Relaxed structures from a DFT study of these cases:
- the reaction AlCl3* + TMEDA(g) → AlCl3(TMEDA)* (TMEDA = tetramethylethylenediamine) at a top Al atom (originally bonded to 3 O) on bare α-Al2O3(0001)
- the reaction AlCl3(TMEDA)* + 3 H* (on O) → Al vacancy holding 3 H + AlCl3(TMEDA)(g) (TMEDA = tetramethylethylenediamine) at a top Al atom (originally bonded to 3 O) on bare α-Al2O3(0001)
- the reaction Al* + 3 HCl(g) + TMEDA(g) → Al vacancy holding 3 H + AlCl3(TMEDA)(g) (TMEDA = tetramethylethylenediamine) at a top Al atom (originally bonded to 3 O) on bare α-Al2O3(0001)
- the etch reaction 1/2 Al2O3(s) + 3 HCl(g) + TMEDA(g) → AlCl3(TMEDA)(g) + 1.5 H2O(g) (TMEDA = tetramethylethylenediamine) of bulk Al2O3 (R-3c)
- a top Al atom (originally bonded to 3 O) carrying 3 Cl (the surface has 3 H on its O atoms) on bare α-Al2O3(0001)
- a top Al atom (originally bonded to 3 O) carrying 3 Cl and 1 TMEDA (the surface has 3 H on its O atoms; TMEDA = tetramethylethylenediamine) on bare α-Al2O3(0001)

They can include metastable forms and reference structures, such as a clean host or a free molecule. Learned potentials proposed many of the starting structures, and made any amorphous part.

A slab (Al56C6Cl3H19N2O84), relaxed in r2SCAN+rVV10 with the first 35 atoms held:
170
Lattice="12.5758 0 0 -6.2879 10.891 0 0 0 27.5" pbc="T T F"
Al 0.001 0 6
Al 8.085 1.556 6
Al 3.594 3.112 6
Al -0.897 4.668 6
Al 7.187 6.224 6
Al 2.696 7.78 6
Al -1.796 9.335 6
O 11.002 0.59 6.137
O 1.299 1.069 6.137
O 3.871 1.453 6.137
O 6.511 2.146 6.137
O 9.383 2.625 6.137
O -0.621 3.009 6.137
O 2.019 3.702 6.137
O 4.892 4.181 6.137
O 7.464 4.565 6.137
O -2.472 5.258 6.137
O 0.401 5.737 6.137
O 2.972 6.121 6.137
O 5.612 6.814 6.137
O -4.091 7.293 6.137
O -1.519 7.677 6.137
O 1.121 8.369 6.137
O 3.994 8.848 6.137
O 6.565 9.233 6.137
O -3.37 9.925 6.137
O -0.498 10.404 6.137
O 2.074 10.789 6.137
Al 5.391 1.038 7.002
Al 0.899 2.594 7.002
Al 8.984 4.149 7.002
Al 4.492 5.705 7.002
Al 0.001 7.261 7.002
Al -4.491 8.817 7.002
Al 3.594 10.373 7.002
Al 2.699 0.521 7.281
Al 10.775 2.076 7.288
Al 6.291 3.631 7.288
Al 1.801 5.191 7.286
Al -2.694 6.737 7.286
Al 5.383 8.297 7.281
Al 0.903 9.852 7.285
O 4.268 0.05 8.298
O 6.787 0.562 8.281
O 9.602 0.934 8.277
O -0.205 1.623 8.276
O 2.31 2.119 8.294
O 5.098 2.48 8.279
O 7.87 3.17 8.297
O 10.39 3.672 8.299
O 0.609 4.047 8.286
O 3.366 4.718 8.289
O 5.885 5.218 8.27
O 8.694 5.613 8.302
O -1.116 6.293 8.278
O 1.396 6.788 8.27
O 4.203 7.15 8.266
O 6.98 7.839 8.272
O -3.087 8.349 8.279
O -0.29 8.723 8.286
O 2.482 9.399 8.27
O 5.013 9.893 8.282
O -4.782 10.28 8.285
Al -0.009 0.016 9.187
Al 8.096 1.544 9.19
Al 3.608 3.112 9.204
Al -0.9 4.69 9.188
Al 7.157 6.208 9.18
Al 2.698 7.778 9.166
Al -1.785 9.322 9.207
Al 5.396 1.038 9.546
Al 0.899 2.607 9.532
Al -4.491 8.813 9.486
Al 8.983 4.146 9.643
Al 4.473 5.709 9.614
Al 0.012 7.268 9.591
Al 3.595 10.361 9.61
O 5.798 6.698 10.443
O 3.82 8.73 10.432
O 8.371 0.118 10.455
O 11.203 0.47 10.454
O 1.114 1.039 10.512
O 3.923 1.638 10.517
O 6.653 2.026 10.507
O 9.192 2.508 10.499
O -0.577 3.19 10.518
O 2.156 3.566 10.534
O 4.686 4.073 10.462
O 7.451 4.791 10.469
O -2.273 5.139 10.49
O 0.214 5.653 10.477
O 2.952 6.332 10.45
O 8.306 7.278 10.532
O -1.495 7.895 10.482
O 1.294 8.269 10.466
O 6.637 9.413 10.503
O -3.26 9.772 10.524
O -0.693 10.345 10.519
Al 2.699 0.534 11.547
Al 10.754 2.03 11.483
Al 6.269 3.671 11.461
Al 1.813 5.221 11.514
Al -2.676 6.716 11.523
Al 5.363 8.271 11.478
Al 0.945 9.862 11.491
Al 2.713 7.788 11.733
Al 12.547 0.003 11.793
Al 8.144 1.554 11.795
Al 3.619 3.16 11.83
Al -0.909 4.688 11.775
Al 7.147 6.185 11.784
Al -1.783 9.308 11.826
Al -4.483 8.804 12.094
Al 0.908 2.61 12.307
Al 5.401 1.035 12.385
O 6.986 0.462 12.616
O -0.401 1.546 12.626
O 2.478 2.024 12.623
O 5.149 2.703 12.63
O 7.705 3.131 12.594
O 10.512 3.554 12.59
O 0.618 4.265 12.61
O 3.225 4.689 12.639
O 6.006 5.126 12.648
O 8.704 5.773 12.596
O 1.596 6.694 12.634
O 4.219 7.354 12.575
O 6.8 7.758 12.584
O -2.944 8.206 12.607
O -0.25 8.921 12.644
O 2.32 9.312 12.572
O 5.142 9.775 12.585
O -4.771 10.444 12.568
O -2.186 10.856 12.621
O 9.634 1.07 12.671
H 8.872 4.82 12.665
O -1.28 6.199 12.659
Al 0.023 7.266 12.787
Al 4.474 5.759 13.126
Al 3.6 10.304 13.099
H 7.332 3.089 13.477
H -1.889 3.284 13.493
H 7.458 6.941 14.394
H 7.014 9.51 14.562
H 12.404 0.098 14.813
H 6.895 5.483 15.225
C -5.697 10.348 15.243
H 1.53 0.011 15.314
C 7.533 6.357 15.306
H 8.571 6.046 15.446
Cl 4.356 6.256 15.434
Cl 3.657 9.559 15.351
H -3.986 8.476 15.7
Al 5.27 8.209 16.325
N 7.114 7.19 16.471
N 6.434 9.875 16.59
C -4.387 8.204 16.678
H 11.238 0.468 16.783
C 12.111 0.117 17.324
H -3.572 7.764 17.257
H 0.268 0.925 17.4
C -4.97 9.407 17.369
H -4.231 10.21 17.44
H 6.215 5.617 17.556
H 7.988 5.723 17.704
C 7.058 6.296 17.66
Cl 4.448 8.057 18.3
H 5.525 10.677 18.317
H 7.257 9.162 18.375
H 6.931 6.875 18.57

A slab (Al56C6Cl3H19N2O84), relaxed in r2SCAN+rVV10 with the first 35 atoms held:
170
Lattice="12.5758 0 0 -6.2879 10.891 0 0 0 27.5" pbc="T T F"
Al 0.001 0 6
Al 8.085 1.556 6
Al 3.594 3.112 6
Al -0.897 4.668 6
Al 7.187 6.224 6
Al 2.696 7.78 6
Al -1.796 9.335 6
O 11.002 0.59 6.137
O 1.299 1.069 6.137
O 3.871 1.453 6.137
O 6.511 2.146 6.137
O 9.383 2.625 6.137
O -0.621 3.009 6.137
O 2.019 3.702 6.137
O 4.892 4.181 6.137
O 7.464 4.565 6.137
O -2.472 5.258 6.137
O 0.401 5.737 6.137
O 2.972 6.121 6.137
O 5.612 6.814 6.137
O -4.091 7.293 6.137
O -1.519 7.677 6.137
O 1.121 8.369 6.137
O 3.994 8.848 6.137
O 6.565 9.233 6.137
O -3.37 9.925 6.137
O -0.498 10.404 6.137
O 2.074 10.789 6.137
Al 5.391 1.038 7.002
Al 0.899 2.594 7.002
Al 8.984 4.149 7.002
Al 4.492 5.705 7.002
Al 0.001 7.261 7.002
Al -4.491 8.817 7.002
Al 3.594 10.373 7.002
Al 2.701 0.522 7.281
Al 10.773 2.076 7.287
Al 6.29 3.629 7.291
Al 1.802 5.189 7.285
Al -2.694 6.737 7.282
Al 5.382 8.297 7.28
Al 0.903 9.855 7.285
O 4.264 0.052 8.296
O 6.785 0.56 8.283
O 9.599 0.93 8.276
O -0.208 1.624 8.276
O 2.302 2.122 8.287
O 5.101 2.48 8.279
O 7.872 3.178 8.296
O 10.391 3.674 8.294
O 0.606 4.049 8.286
O 3.366 4.715 8.293
O 5.886 5.218 8.276
O 8.694 5.616 8.301
O -1.116 6.291 8.277
O 1.398 6.784 8.271
O 4.204 7.148 8.267
O 6.98 7.842 8.272
O -3.085 8.353 8.28
O -0.286 8.716 8.277
O 2.482 9.395 8.271
O 5.013 9.891 8.282
O -4.783 10.282 8.29
Al 12.562 0.018 9.187
Al 8.087 1.549 9.191
Al 3.612 3.101 9.198
Al -0.902 4.687 9.188
Al 7.158 6.21 9.177
Al 2.701 7.774 9.165
Al -1.771 9.331 9.191
Al 0.896 2.607 9.526
Al -4.489 8.82 9.48
Al 5.398 1.044 9.592
Al 8.977 4.14 9.641
Al 4.474 5.699 9.619
Al 0.015 7.262 9.58
Al 3.586 10.361 9.608
O 5.796 6.705 10.445
O 3.817 8.73 10.434
O 8.361 0.115 10.456
O 11.204 0.46 10.451
O 1.109 1.042 10.512
O 3.889 1.655 10.49
O 6.678 2.04 10.498
O 9.21 2.502 10.479
O -0.581 3.19 10.516
O 2.136 3.567 10.541
O 4.692 4.068 10.475
O 7.465 4.811 10.491
O -2.279 5.137 10.483
O 0.202 5.658 10.484
O 2.952 6.329 10.454
O 8.305 7.281 10.518
O -1.498 7.885 10.471
O 1.288 8.262 10.465
O 6.644 9.409 10.515
O -3.261 9.776 10.538
O -0.702 10.31 10.492
Al 2.706 0.548 11.538
Al 10.751 2.018 11.469
Al 6.291 3.657 11.509
Al 1.799 5.215 11.515
Al -2.67 6.728 11.451
Al 5.356 8.277 11.481
Al 0.928 9.865 11.473
Al 2.704 7.786 11.731
Al 12.55 0.005 11.799
Al 8.129 1.565 11.789
Al 3.62 3.149 11.808
Al -0.938 4.678 11.786
Al 7.128 6.196 11.774
Al -1.781 9.321 11.807
Al -4.484 8.815 12.081
Al 0.909 2.615 12.278
O 6.985 0.456 12.63
O 9.628 1.066 12.65
O -0.399 1.549 12.62
O 2.478 2.025 12.622
O 7.691 3.103 12.619
O 10.497 3.529 12.601
O 0.596 4.263 12.613
O 3.211 4.676 12.631
O 8.71 5.759 12.564
O 1.587 6.691 12.633
O 4.213 7.359 12.581
O 6.804 7.764 12.595
O -2.943 8.204 12.594
O -0.261 8.921 12.64
O 2.305 9.311 12.562
O 5.138 9.778 12.589
O -4.764 10.452 12.573
O -2.18 10.859 12.642
Al 5.408 1.043 12.718
O 5.134 2.705 12.655
H 8.425 3.731 12.707
O 5.997 5.144 12.655
O -1.311 6.201 12.657
Al 0.009 7.26 12.748
Al 4.45 5.754 13.109
Al 3.586 10.305 13.08
H 8.933 6.092 13.434
H -1.844 3.224 13.48
H 7.212 6.761 14.443
H 6.91 9.396 14.54
H 12.393 0.035 14.798
C -5.743 10.241 15.222
H 6.646 5.335 15.329
Cl 3.587 9.593 15.348
H -4.775 10.743 15.285
C 7.303 6.197 15.371
Cl 4.185 6.272 15.424
H 8.331 5.849 15.517
H -4.127 8.299 15.692
Al 5.127 8.183 16.328
N 6.94 7.082 16.511
N 6.372 9.797 16.575
C -4.521 8.056 16.681
H 11.243 0.455 16.757
C 12.099 0.07 17.302
H -3.713 7.596 17.256
H 0.291 0.845 17.371
C -5.049 9.292 17.356
H -4.276 10.064 17.413
H 5.975 5.585 17.643
C 6.851 6.225 17.723
H 7.753 5.61 17.781
Cl 4.305 8.081 18.308
H 5.498 10.65 18.296
H 7.174 9.076 18.367
H 6.755 6.835 18.617

A slab (Al56C6Cl3H19N2O84), relaxed in r2SCAN+rVV10 with the first 35 atoms held:
170
Lattice="12.5758 0 0 -6.2879 10.891 0 0 0 27.5" pbc="T T F"
Al 0.001 0 6
Al 8.085 1.556 6
Al 3.594 3.112 6
Al -0.897 4.668 6
Al 7.187 6.224 6
Al 2.696 7.78 6
Al -1.796 9.335 6
O 11.002 0.59 6.137
O 1.299 1.069 6.137
O 3.871 1.453 6.137
O 6.511 2.146 6.137
O 9.383 2.625 6.137
O -0.621 3.009 6.137
O 2.019 3.702 6.137
O 4.892 4.181 6.137
O 7.464 4.565 6.137
O -2.472 5.258 6.137
O 0.401 5.737 6.137
O 2.972 6.121 6.137
O 5.612 6.814 6.137
O -4.091 7.293 6.137
O -1.519 7.677 6.137
O 1.121 8.369 6.137
O 3.994 8.848 6.137
O 6.565 9.233 6.137
O -3.37 9.925 6.137
O -0.498 10.404 6.137
O 2.074 10.789 6.137
Al 5.391 1.038 7.002
Al 0.899 2.594 7.002
Al 8.984 4.149 7.002
Al 4.492 5.705 7.002
Al 0.001 7.261 7.002
Al -4.491 8.817 7.002
Al 3.594 10.373 7.002
Al 2.701 0.522 7.281
Al 10.773 2.077 7.287
Al 6.29 3.629 7.291
Al 1.802 5.189 7.285
Al -2.694 6.737 7.282
Al 5.382 8.297 7.28
Al 0.903 9.855 7.285
O 4.263 0.052 8.296
O 6.785 0.56 8.282
O 9.599 0.931 8.276
O -0.208 1.623 8.276
O 2.302 2.122 8.288
O 5.101 2.481 8.279
O 7.872 3.178 8.295
O 10.392 3.674 8.294
O 0.606 4.049 8.287
O 3.366 4.715 8.294
O 5.886 5.219 8.275
O 8.694 5.616 8.3
O -1.117 6.292 8.277
O 1.397 6.784 8.271
O 4.204 7.148 8.267
O 6.98 7.842 8.271
O -3.085 8.354 8.28
O -0.285 8.716 8.277
O 2.482 9.395 8.271
O 5.013 9.891 8.283
O -4.784 10.282 8.29
Al 12.562 0.018 9.188
Al 8.087 1.549 9.19
Al 3.613 3.101 9.199
Al -0.902 4.688 9.187
Al 7.158 6.211 9.176
Al 2.7 7.774 9.166
Al -1.77 9.331 9.19
Al 0.897 2.608 9.524
Al -4.489 8.821 9.48
Al 5.398 1.044 9.593
Al 8.977 4.14 9.641
Al 4.474 5.7 9.619
Al 0.015 7.262 9.58
Al 3.586 10.361 9.607
O 5.795 6.706 10.445
O 3.817 8.73 10.434
O 8.361 0.115 10.456
O 11.203 0.461 10.452
O 1.109 1.044 10.515
O 3.889 1.654 10.491
O 6.678 2.04 10.497
O 9.21 2.503 10.479
O -0.58 3.19 10.517
O 2.135 3.568 10.543
O 4.691 4.068 10.476
O 7.465 4.811 10.49
O -2.279 5.137 10.482
O 0.202 5.658 10.484
O 2.952 6.33 10.455
O 8.306 7.28 10.515
O -1.498 7.886 10.47
O 1.287 8.263 10.465
O 6.644 9.411 10.514
O -3.263 9.776 10.54
O -0.703 10.309 10.491
Al -2.671 6.728 11.449
Al 2.706 0.549 11.539
Al 10.751 2.019 11.469
Al 6.29 3.658 11.51
Al 1.799 5.216 11.517
Al 5.357 8.277 11.482
Al 0.927 9.866 11.473
Al 2.704 7.786 11.732
Al 12.548 0.006 11.801
Al 8.127 1.566 11.788
Al 3.62 3.15 11.811
Al -0.938 4.679 11.786
Al 7.128 6.196 11.773
Al -1.782 9.321 11.806
Al -4.484 8.818 12.08
Al 0.908 2.615 12.27
O 6.983 0.457 12.628
O 9.627 1.067 12.65
O -0.4 1.551 12.62
O 2.476 2.026 12.624
O 7.69 3.104 12.619
O 10.496 3.531 12.602
O 0.597 4.264 12.612
O 3.213 4.679 12.633
O 8.711 5.758 12.561
O 1.586 6.691 12.634
O 4.213 7.36 12.583
O 6.805 7.766 12.591
O -2.944 8.203 12.592
O -0.262 8.921 12.64
O 2.303 9.312 12.563
O 5.139 9.778 12.592
O -4.765 10.453 12.573
O -2.181 10.859 12.643
Al 5.407 1.043 12.721
O 5.133 2.706 12.656
H 8.424 3.732 12.707
O 5.999 5.145 12.655
O -1.311 6.202 12.657
Al 0.008 7.261 12.749
Al 4.454 5.755 13.113
Al 3.585 10.306 13.076
H 8.937 6.088 13.431
H -1.843 3.225 13.48
H 7.251 6.831 14.437
H 6.975 9.48 14.559
H 12.367 0.068 14.802
C -5.744 10.313 15.243
H 6.705 5.389 15.308
Cl 3.583 9.583 15.347
H -4.807 10.866 15.335
Cl 4.219 6.269 15.429
C 7.348 6.261 15.36
H 8.381 5.928 15.508
H -4.11 8.373 15.708
Al 5.14 8.201 16.326
N 6.967 7.13 16.507
N 6.362 9.839 16.582
C -4.509 8.12 16.691
H 11.21 0.476 16.758
C 12.06 0.093 17.315
H -3.699 7.669 17.271
H 0.24 0.877 17.412
C -5.06 9.343 17.37
H -4.298 10.125 17.443
H 6.027 5.603 17.622
C 6.888 6.261 17.713
H 7.802 5.665 17.772
Cl 4.32 8.082 18.306
H 5.442 10.655 18.298
H 7.155 9.115 18.376
H 6.773 6.863 18.61

A slab (Al56C6Cl3H19N2O84), relaxed in r2SCAN+rVV10 with the first 35 atoms held:
170
Lattice="12.5758 0 0 -6.2879 10.891 0 0 0 27.5" pbc="T T F"
Al 0.001 0 6
Al 8.085 1.556 6
Al 3.594 3.112 6
Al -0.897 4.668 6
Al 7.187 6.224 6
Al 2.696 7.78 6
Al -1.796 9.335 6
O 11.002 0.59 6.137
O 1.299 1.069 6.137
O 3.871 1.453 6.137
O 6.511 2.146 6.137
O 9.383 2.625 6.137
O -0.621 3.009 6.137
O 2.019 3.702 6.137
O 4.892 4.181 6.137
O 7.464 4.565 6.137
O -2.472 5.258 6.137
O 0.401 5.737 6.137
O 2.972 6.121 6.137
O 5.612 6.814 6.137
O -4.091 7.293 6.137
O -1.519 7.677 6.137
O 1.121 8.369 6.137
O 3.994 8.848 6.137
O 6.565 9.233 6.137
O -3.37 9.925 6.137
O -0.498 10.404 6.137
O 2.074 10.789 6.137
Al 5.391 1.038 7.002
Al 0.899 2.594 7.002
Al 8.984 4.149 7.002
Al 4.492 5.705 7.002
Al 0.001 7.261 7.002
Al -4.491 8.817 7.002
Al 3.594 10.373 7.002
Al 2.701 0.523 7.285
Al 10.777 2.078 7.28
Al 6.288 3.629 7.285
Al 1.797 5.188 7.286
Al -2.694 6.736 7.286
Al 5.384 8.298 7.28
Al 0.901 9.854 7.284
O 4.273 0.048 8.311
O 6.783 0.555 8.281
O 9.613 0.937 8.252
O -0.206 1.621 8.273
O 2.298 2.118 8.279
O 5.097 2.484 8.275
O 7.871 3.189 8.271
O 10.39 3.683 8.282
O 0.606 4.045 8.277
O 3.363 4.716 8.293
O 5.878 5.221 8.277
O 8.686 5.621 8.299
O -1.123 6.301 8.288
O 1.399 6.784 8.28
O 4.201 7.147 8.269
O 6.974 7.838 8.282
O -3.082 8.341 8.296
O -0.293 8.71 8.289
O 2.49 9.392 8.263
O 5.024 9.887 8.292
O -4.78 10.271 8.295
Al 8.101 1.572 9.148
Al 0.008 0.027 9.207
Al 3.598 3.092 9.187
Al -0.903 4.681 9.179
Al 7.15 6.207 9.184
Al 2.703 7.779 9.165
Al -1.778 9.326 9.211
Al 0.884 2.601 9.539
Al -4.49 8.813 9.493
Al 5.397 1.043 9.613
Al 8.974 4.158 9.632
Al 4.461 5.696 9.589
Al 0.006 7.253 9.611
Al 3.634 10.36 9.589
O 8.406 0.146 10.366
O 11.219 0.458 10.444
O 6.698 2.054 10.44
O 9.206 2.524 10.444
O 3.796 8.727 10.448
O 1.11 1.022 10.502
O 3.87 1.654 10.466
O -0.606 3.194 10.498
O 2.128 3.561 10.529
O 4.678 4.077 10.483
O 7.452 4.808 10.477
O -2.295 5.153 10.482
O 0.19 5.627 10.454
O 2.95 6.325 10.472
O 5.75 6.689 10.475
O 8.294 7.267 10.529
O 1.276 8.295 10.453
O -3.243 9.772 10.527
O -0.673 10.247 10.522
O -1.461 7.9 10.574
O 6.645 9.39 10.553
Al 1.032 9.957 11.281
Al 10.737 2.018 11.447
Al 2.698 0.527 11.516
Al 6.289 3.618 11.48
Al 1.745 5.211 11.479
Al -2.68 6.721 11.49
Al 5.311 8.293 11.54
Al 8.117 1.583 11.74
Al 2.638 7.811 11.749
Al 3.606 3.097 11.786
Al -0.963 4.673 11.768
Al 7.122 6.188 11.778
Al -1.785 9.304 11.859
Al 6.218 10.885 11.853
Al -4.565 8.799 12.097
Al 0.899 2.608 12.368
O 6.947 0.421 12.473
O 9.601 1.071 12.561
O -0.423 1.558 12.62
O 2.471 1.998 12.629
O 5.128 2.665 12.614
O 7.669 3.08 12.61
O 10.473 3.527 12.585
O 0.568 4.266 12.62
O 3.15 4.633 12.622
O 6.011 5.097 12.638
O 8.683 5.742 12.573
O 1.495 6.708 12.561
O 4.135 7.36 12.646
O 6.749 7.732 12.6
O -3 8.213 12.598
O 2.221 9.341 12.55
O 5.049 9.788 12.61
O -4.777 10.446 12.584
O -2.16 10.863 12.615
H 8.407 3.7 12.714
O -1.337 6.184 12.657
Al 4.441 5.705 12.754
Al 5.432 1.03 12.973
Al -0.019 7.117 13.19
Al 3.504 10.356 13.198
O -0.524 8.828 13.355
H 10.686 3.205 13.464
H 8.81 5.961 13.495
H -3.472 9.912 14.308
H -2.937 7.522 14.621
Al -0.543 9.223 15.101
Cl 5.821 0.587 15.191
Cl 0.198 7.008 15.423
C -3.385 10.027 15.381
Cl 3.277 10.35 15.377
H 3.221 0.153 15.592
C -2.948 7.692 15.699
H -4.353 9.833 15.85
N -2.384 9.056 15.934
H -3.978 7.673 16.063
H -2.355 6.939 16.208
H 2.248 8.901 17.149
N 0.19 9.331 17.323
H 7.566 0.24 17.356
C -2.271 9.316 17.399
H 1.244 7.494 17.543
H -2.292 10.397 17.536
H 5.85 0.441 17.732
C 1.393 8.551 17.723
H -0.965 7.657 17.818
H -3.151 8.902 17.899
C 0.426 10.691 17.87
C -1.001 8.736 17.977
H 1.574 8.704 18.792
H 0.643 10.61 18.94
H -0.965 8.914 19.058

A molecule (AlC6Cl3H16N2), relaxed in r2SCAN+rVV10:
28
AlC6Cl3H16N2
Al -0.609 -0.375 -1.518
Cl -1.089 1.003 -3.171
Cl 1.086 -1.436 -2.342
Cl -2.556 -1.328 -1.458
N -0.252 -1.308 0.478
C -1.377 -1.103 1.418
C -0.004 -2.762 0.396
C 0.956 -0.626 0.973
C 0.707 0.862 0.934
N 0.255 1.261 -0.429
C 1.445 1.714 -1.201
C -0.68 2.406 -0.307
H -1.052 -1.315 2.443
H -1.76 -0.086 1.362
H -2.187 -1.768 1.141
H 0.883 -2.946 -0.203
H -0.861 -3.233 -0.082
H 0.13 -3.174 1.402
H 1.781 -0.903 0.315
H 1.201 -0.948 1.993
H 1.606 1.42 1.208
H -0.07 1.133 1.647
H 1.142 1.926 -2.223
H 1.854 2.613 -0.731
H 2.192 0.925 -1.212
H -0.212 3.204 0.276
H -0.932 2.763 -1.301
H -1.594 2.081 0.19

A molecule (AlC6Cl3H16N2), relaxed in r2SCAN+rVV10:
28
AlC6Cl3H16N2
Al 1.901 -0.526 -0.578
Cl 1.719 0.712 -2.29
Cl 1.331 -2.57 -0.509
Cl 3.942 -0.475 0.085
N 1.009 0.472 0.943
C 1.096 -0.374 2.163
C 1.79 1.718 1.193
C -0.408 0.907 0.721
C -1.362 -0.174 0.259
N -1.138 -0.55 -1.124
C -1.612 0.466 -2.052
C -1.781 -1.82 -1.427
H 0.73 0.192 3.024
H 0.508 -1.278 2.031
H 2.136 -0.655 2.319
H 1.812 2.313 0.282
H 2.806 1.456 1.474
H 1.311 2.284 1.995
H -0.371 1.711 -0.013
H -0.761 1.337 1.665
H -2.392 0.197 0.427
H -1.252 -1.068 0.877
H -1.372 0.158 -3.069
H -2.703 0.612 -1.972
H -1.114 1.419 -1.883
H -2.879 -1.755 -1.344
H -1.529 -2.117 -2.445
H -1.416 -2.59 -0.751
